Relaxed point defects in Ta4C2N (R-3m)

Each is one defect in a periodic cell, named by the atoms that it adds and removes. Nearby atoms may have rearranged, and its site needn't be the most stable one. Unless it was free, the lattice is the bulk crystal's, which may come from another functional.

Yb in place of one Ta atom (C18N9Ta35Yb), relaxed in r2SCAN:
63
Lattice="-1.5682 -0.9054 -10.0357 -7.841 0.9054 10.0357 10.9774 6.3378 -20.0715" pbc="T T T"
Ta 9.413 5.435 -26.351
Ta 6.245 3.606 -23.87
C 4.705 4.52 -22.68
C 7.811 4.509 -22.67
Ta 3.154 5.427 -21.456
Ta 6.258 5.427 -21.457
Ta 4.71 2.719 -21.445
Yb 9.41 5.433 -21.263
N 3.144 3.618 -20.077
N 6.267 3.618 -20.076
Ta 4.698 4.529 -18.709
Ta 7.833 4.522 -18.71
C 4.699 2.713 -17.493
C 3.14 5.433 -17.482
C 6.269 5.438 -17.485
C 9.409 5.432 -17.493
Ta 3.14 3.624 -16.31
Ta 6.274 3.622 -16.329
Ta 4.708 6.334 -16.296
Ta 7.846 6.338 -16.305
Ta 0 1.808 -13.805
Ta 3.131 1.807 -13.81
Ta 1.566 4.532 -13.808
Ta 4.729 4.509 -13.835
C -0.002 -0.001 -12.627
C -1.574 2.72 -12.644
C 1.569 2.718 -12.626
C 4.711 2.72 -12.643
C 3.166 5.414 -12.633
Ta -1.564 0.923 -11.42
Ta 1.569 0.906 -11.398
Ta -0.012 3.612 -11.421
Ta 3.152 3.612 -11.42
N -1.479 -0.854 -9.98
N -3.136 1.819 -10.041
N 0.008 1.806 -10.022
N 3.127 1.805 -10.021
N 1.569 4.423 -9.984
Ta 0.001 0 -8.662
Ta -1.57 2.71 -8.674
Ta 1.565 2.716 -8.663
Ta 4.7 2.714 -8.673
Ta 3.145 5.425 -8.673
C -1.566 0.909 -7.447
C 1.568 0.905 -7.426
C 0.003 3.616 -7.449
C 3.137 3.618 -7.446
Ta -3.133 1.813 -6.274
Ta -0.002 1.815 -6.26
Ta 3.142 1.814 -6.267
Ta 1.571 4.531 -6.27
Ta -6.275 0.001 -3.77
Ta -3.133 -0.005 -3.773
Ta -0.011 -0.006 -3.769
Ta -1.572 2.746 -3.799
C -4.702 0.905 -2.591
C -1.569 0.94 -2.597
Ta -3.137 1.829 -1.385
N -6.273 0.01 0.014
N -3.226 0.053 0.052
Ta -4.706 0.903 1.373
Ta -1.57 0.916 1.363
C -3.139 1.813 2.59

Yb in place of one C atom (C17N9Ta36Yb), relaxed in r2SCAN:
63
Lattice="-1.5682 -0.9054 -10.0357 -7.841 0.9054 10.0357 10.9774 6.3378 -20.0715" pbc="T T T"
Ta 9.827 5.674 -26.354
Yb 7.845 4.53 -25.992
Ta 6.226 3.594 -23.807
C 4.691 4.537 -22.657
C 7.852 4.533 -22.684
Ta 4.705 2.716 -21.475
Ta 6.29 5.42 -21.456
Ta 3.139 5.427 -21.429
Ta 9.405 5.43 -21.413
N 6.287 3.629 -20.116
N 4.717 6.323 -20.101
Ta 4.709 4.508 -18.747
Ta 7.963 4.598 -18.678
C 3.193 5.386 -17.592
C 6.226 5.388 -17.591
C 4.711 2.72 -17.492
Ta 3.129 3.634 -16.347
Ta 6.298 3.636 -16.347
Ta 4.709 6.371 -16.321
Ta 7.436 6.58 -16.318
Ta 0 1.77 -13.769
Ta 3.135 1.81 -13.834
Ta 1.618 4.502 -13.767
Ta 4.707 4.531 -13.832
C 4.705 2.716 -12.657
C 0.001 0.001 -12.596
C -1.566 2.699 -12.621
C 1.576 2.702 -12.616
C 3.152 5.442 -12.616
Ta -1.572 0.91 -11.393
Ta 1.572 0.908 -11.41
Ta -0.003 3.642 -11.42
Ta 3.153 3.63 -11.418
N -1.554 -0.897 -10.052
N -0.007 1.829 -10.065
N 3.155 1.822 -10.07
N 1.577 4.506 -10.064
N 4.693 4.532 -10.072
Ta 0 0 -8.742
Ta -1.582 2.729 -8.711
Ta 1.571 2.723 -8.744
Ta 4.725 2.728 -8.713
Ta 3.017 5.503 -8.633
C -1.58 0.977 -7.556
C -0.062 3.603 -7.556
C 3.208 3.603 -7.556
C 1.575 0.909 -7.537
Ta -3.13 1.798 -6.312
Ta 0.032 1.798 -6.285
Ta 3.116 1.799 -6.283
Ta 1.576 4.055 -6.282
Ta -1.564 2.716 -3.796
Ta -6.308 0.02 -3.734
Ta 0.034 0.02 -3.727
Ta -3.134 0.055 -3.731
C -4.712 0.919 -2.58
C -1.552 0.914 -2.58
Ta -3.121 1.82 -1.382
N -3.15 0.018 -0.028
N -1.57 2.704 -0.036
Ta -4.697 0.904 1.292
Ta -1.567 0.767 1.403
C -3.117 1.882 2.48

Yb in place of one N atom (C18N8Ta36Yb), relaxed in r2SCAN:
63
Lattice="-1.5682 -0.9054 -10.0357 -7.841 0.9054 10.0357 10.9774 6.3378 -20.0715" pbc="T T T"
Ta 9.381 5.416 -26.276
Ta 6.296 3.636 -23.931
C 4.794 4.483 -22.796
C 7.859 4.537 -22.645
Ta 4.711 2.72 -21.455
Ta 6.262 5.422 -21.446
Ta 9.423 5.441 -21.358
N 6.26 3.614 -20.068
N 4.697 6.333 -20.062
N 7.784 6.334 -20.061
Ta 7.85 4.532 -18.717
Ta 4.676 4.56 -18.706
C 4.706 2.717 -17.504
C 6.277 5.43 -17.491
C 9.413 5.434 -17.482
C 3.135 5.408 -17.377
Ta 3.14 3.605 -16.286
Ta 6.266 3.617 -16.335
Ta 7.844 6.336 -16.3
Ta 4.767 6.313 -16.219
Ta 4.698 4.47 -13.879
Ta -0.003 1.818 -13.823
Ta 3.101 1.791 -13.804
Ta 1.555 4.51 -13.808
C -1.561 2.816 -12.761
C 3.106 5.366 -12.667
C -0.03 -0.017 -12.553
C 1.541 2.709 -12.638
C 4.671 2.697 -12.628
Ta 4.795 5.924 -11.53
Ta 1.588 0.917 -11.421
Ta -0.014 3.617 -11.411
Ta 3.084 3.587 -11.395
Yb -0.795 -0.457 -10.299
N -0.007 1.807 -10.027
N 3.11 1.795 -9.997
N 4.717 4.415 -10.021
N 1.537 4.479 -10.025
Ta -1.554 2.675 -8.67
Ta 4.712 2.72 -8.682
Ta 3.116 5.441 -8.719
Ta 1.563 2.701 -8.641
C 0 3.626 -7.456
C 3.136 3.634 -7.45
C -1.59 0.915 -7.341
C 1.663 0.96 -7.284
Ta -3.149 1.822 -6.25
Ta 1.569 4.531 -6.265
Ta 3.172 1.831 -6.204
Ta 0.01 1.877 -6.183
Ta -6.268 -0.006 -3.787
Ta -3.158 -0.003 -3.773
Ta -1.621 2.739 -3.844
Ta -0.012 -0.007 -3.698
C -4.725 0.885 -2.603
C -1.641 0.912 -2.631
Ta -0.314 2.097 -1.495
Ta -3.193 1.783 -1.359
N -1.658 2.782 0.015
Ta -1.571 0.883 1.317
Ta -4.72 0.908 1.395
Ta -7.727 0.97 1.775
C -3.125 1.804 2.586
